Relaxed structures: P4/nmm HfSiS(001) on Fm-3m RbCl(100)

8 cells of HfSiS(001) on 5 of RbCl(100), with [1-10] along [01-3]; the film is strained by +4.2% and +4.2% in the plane and −2.4% along its normal. The learned potential PET-MAD placed the film on the substrate, for up to three pairs of terminations. DFT then relaxed up to 6 Å on each side of the interface, with the rest of the substrate held and the rest of the film rigid, and the same atoms of each slab alone.

The interface (30 Cl, 32 Hf, 30 Rb, 32 S and 32 Si atoms), relaxed in r2SCAN+rVV10:
156
Lattice="4.634 9.268 0 -9.268 4.634 0 0 0 48" pbc="T T F"
Cl -0.005 0.005 7.252
Rb -2.32 2.321 7.255
Cl -4.639 4.639 7.252
Cl -0.005 4.639 7.252
Rb -6.954 6.955 7.255
Rb -2.32 6.955 7.255
Rb 2.314 6.955 7.255
Cl -4.639 9.273 7.252
Cl -0.005 9.273 7.252
Rb -2.32 11.589 7.255
Cl -2.314 2.325 10.502
Rb -9.26 4.642 10.512
Rb -4.626 4.642 10.512
Rb 0.008 4.642 10.512
Cl -6.948 6.958 10.502
Cl -2.314 6.959 10.502
Cl 2.32 6.959 10.502
Rb -4.626 9.276 10.512
Rb 0.008 9.276 10.512
Cl -2.314 11.592 10.502
Cl 0 0 13.797
Rb -2.317 2.317 13.797
Cl -4.634 4.634 13.797
Cl 0 4.634 13.797
Rb -6.951 6.951 13.797
Rb -2.317 6.951 13.797
Rb 2.317 6.951 13.797
Cl -4.634 9.268 13.797
Cl 0 9.268 13.797
Rb -2.317 11.585 13.797
Rb 0 0 17.074
Cl -2.317 2.317 17.074
Rb -4.634 4.634 17.074
Rb 0 4.634 17.074
Cl -6.951 6.951 17.074
Cl -2.317 6.951 17.074
Cl 2.317 6.951 17.074
Rb -4.634 9.268 17.074
Rb 0 9.268 17.074
Cl -2.317 11.585 17.074
Rb -2.327 6.95 20.294
Cl 4.624 9.266 20.308
Rb -2.33 2.322 20.366
Cl -4.652 4.631 20.362
Cl -0.006 4.627 20.363
Rb 2.303 6.947 20.379
Rb -6.956 6.955 20.364
Cl -4.645 9.278 20.358
Cl -0.001 9.27 20.361
Rb -2.321 11.581 20.375
Cl -2.318 6.948 23.459
Rb 4.621 9.269 23.518
Cl -2.356 2.258 23.646
Rb -4.653 4.647 23.626
Rb -0.024 4.62 23.629
Cl -7.013 6.967 23.641
Rb -4.628 9.267 23.617
Rb -0.006 9.252 23.624
Cl 2.368 6.928 23.689
Cl -2.318 11.639 23.675
S -1.237 3.479 26.926
S 2.205 4.592 26.91
S -5.86 5.721 26.925
S 1.004 8.095 26.923
S 4.526 9.23 26.914
S -3.611 10.343 26.922
S -0.101 11.542 26.91
S -2.433 6.907 26.964
Hf 1.058 2.288 27.849
Hf 3.356 6.898 27.842
Hf 2.198 10.395 27.848
Hf -2.413 12.693 27.844
Hf -3.575 4.597 27.883
Hf -0.116 5.759 27.883
Hf -4.739 8.057 27.881
Hf -1.276 9.22 27.88
Si -7.637 5.169 29.95
Si 2.786 8.649 29.949
Si -4.166 12.12 29.948
Si -0.686 1.697 29.951
Si -3.001 2.85 29.963
Si -5.326 4.007 29.963
Si 0.475 4.01 29.964
Si -1.844 5.172 29.975
Si -4.164 6.328 29.974
Si 1.634 6.334 29.961
Si -6.485 7.484 29.962
Si -0.689 7.492 29.974
Si -3.008 8.646 29.973
Si -5.327 9.81 29.961
Si 0.474 9.809 29.962
Si -1.85 10.969 29.96
Hf -1.267 3.434 32.097
Hf 2.208 4.592 32.097
Hf -5.901 5.751 32.097
Hf -2.426 6.909 32.097
Hf 1.05 8.068 32.097
Hf 4.525 9.226 32.097
Hf -3.584 10.385 32.097
Hf -0.109 11.543 32.097
S 1.05 2.275 32.938
S -3.584 4.591 32.938
S -0.109 5.75 32.938
S 3.367 6.909 32.938
S -4.743 8.067 32.938
S -1.267 9.226 32.938
S 2.208 10.384 32.938
S -2.426 12.701 32.938
S -1.268 3.433 34.829
S 2.208 4.592 34.829
S -5.902 5.75 34.829
S -2.426 6.909 34.829
S 1.049 8.067 34.829
S 4.525 9.226 34.829
S -3.585 10.384 34.829
S -0.109 11.543 34.829
Hf 1.05 2.273 35.671
Hf -3.584 4.59 35.671
Hf -0.109 5.748 35.671
Hf 3.367 6.907 35.671
Hf -4.743 8.066 35.671
Hf -1.267 9.224 35.671
Hf 2.208 10.383 35.671
Hf -2.426 12.7 35.671
Si -0.69 1.697 37.771
Si -3.007 2.853 37.77
Si -5.324 4.014 37.771
Si 0.469 4.012 37.77
Si -7.641 5.17 37.77
Si -1.849 5.173 37.771
Si -4.165 6.329 37.77
Si 1.627 6.331 37.771
Si -6.483 7.49 37.771
Si -0.69 7.487 37.77
Si -3.007 8.648 37.771
Si 2.786 8.646 37.77
Si -5.324 9.805 37.77
Si 0.468 9.807 37.771
Si -1.848 10.963 37.77
Si -4.166 12.124 37.771
Hf -1.267 3.434 39.865
Hf 2.208 4.593 39.865
Hf -5.901 5.751 39.865
Hf -2.426 6.909 39.865
Hf 1.05 8.068 39.865
Hf 4.525 9.227 39.865
Hf -3.584 10.385 39.865
Hf -0.109 11.544 39.865
S 1.049 2.276 40.784
S -3.585 4.593 40.784
S -0.109 5.751 40.784
S 3.366 6.91 40.784
S -4.743 8.068 40.784
S -1.268 9.227 40.784
S 2.208 10.385 40.784
S -2.426 12.702 40.784

The strained slab of P4/nmm HfSiS(001) alone (32 Hf, 32 S and 32 Si atoms), relaxed in r2SCAN+rVV10:
96
Lattice="4.634 9.268 0 -9.268 4.634 0 0 0 26.88" pbc="T T F"
S -1.266 3.433 6.475
S 2.209 4.592 6.475
S -5.9 5.75 6.475
S -2.424 6.909 6.475
S 1.051 8.067 6.475
S 4.526 9.226 6.475
S -3.583 10.384 6.475
S -0.107 11.543 6.475
Hf 1.051 2.275 7.42
Hf -3.583 4.592 7.42
Hf -0.107 5.75 7.42
Hf 3.368 6.909 7.42
Hf -4.741 8.067 7.42
Hf -1.266 9.226 7.42
Hf 2.21 10.384 7.42
Hf -2.424 12.701 7.42
Si -0.687 1.694 9.518
Si -3.004 2.854 9.518
Si -5.321 4.011 9.518
Si 0.472 4.013 9.518
Si -7.638 5.171 9.518
Si -1.845 5.17 9.518
Si -4.162 6.33 9.518
Si 1.631 6.329 9.518
Si -6.479 7.487 9.518
Si -0.687 7.488 9.518
Si -3.004 8.646 9.518
Si 2.789 8.647 9.518
Si -5.321 9.805 9.518
Si 0.472 9.804 9.518
Si -1.845 10.964 9.518
Si -4.162 12.121 9.518
Hf -1.266 3.433 11.653
Hf 2.21 4.591 11.653
Hf -5.9 5.75 11.653
Hf -2.424 6.908 11.653
Hf 1.051 8.067 11.653
Hf 4.527 9.225 11.653
Hf -3.583 10.383 11.653
Hf -0.107 11.542 11.653
S 1.052 2.273 12.495
S -3.582 4.59 12.495
S -0.107 5.749 12.495
S 3.369 6.907 12.495
S -4.741 8.066 12.495
S -1.265 9.224 12.495
S 2.21 10.383 12.495
S -2.424 12.7 12.495
S -1.266 3.432 14.385
S 2.209 4.591 14.385
S -5.9 5.749 14.385
S -2.425 6.908 14.385
S 1.051 8.066 14.385
S 4.527 9.225 14.385
S -3.583 10.383 14.385
S -0.108 11.542 14.385
Hf 1.051 2.272 15.227
Hf -3.583 4.589 15.227
Hf -0.107 5.747 15.227
Hf 3.368 6.906 15.227
Hf -4.741 8.064 15.227
Hf -1.266 9.223 15.227
Hf 2.21 10.381 15.227
Hf -2.424 12.698 15.227
Si -0.689 1.696 17.327
Si -3.005 2.852 17.326
Si -5.323 4.013 17.327
Si 0.47 4.011 17.326
Si -7.639 5.169 17.326
Si -1.847 5.171 17.327
Si -4.164 6.328 17.326
Si 1.628 6.33 17.327
Si -6.481 7.489 17.327
Si -0.688 7.486 17.326
Si -3.006 8.647 17.327
Si 2.787 8.645 17.326
Si -5.322 9.803 17.326
Si 0.47 9.806 17.327
Si -1.847 10.962 17.326
Si -4.164 12.123 17.327
Hf -1.266 3.433 19.422
Hf 2.21 4.591 19.422
Hf -5.899 5.75 19.422
Hf -2.424 6.908 19.422
Hf 1.051 8.067 19.422
Hf 4.527 9.225 19.422
Hf -3.583 10.384 19.422
Hf -0.107 11.542 19.422
S 1.051 2.275 20.34
S -3.583 4.592 20.34
S -0.108 5.75 20.34
S 3.368 6.909 20.34
S -4.742 8.067 20.34
S -1.266 9.226 20.34
S 2.209 10.384 20.34
S -2.425 12.701 20.34
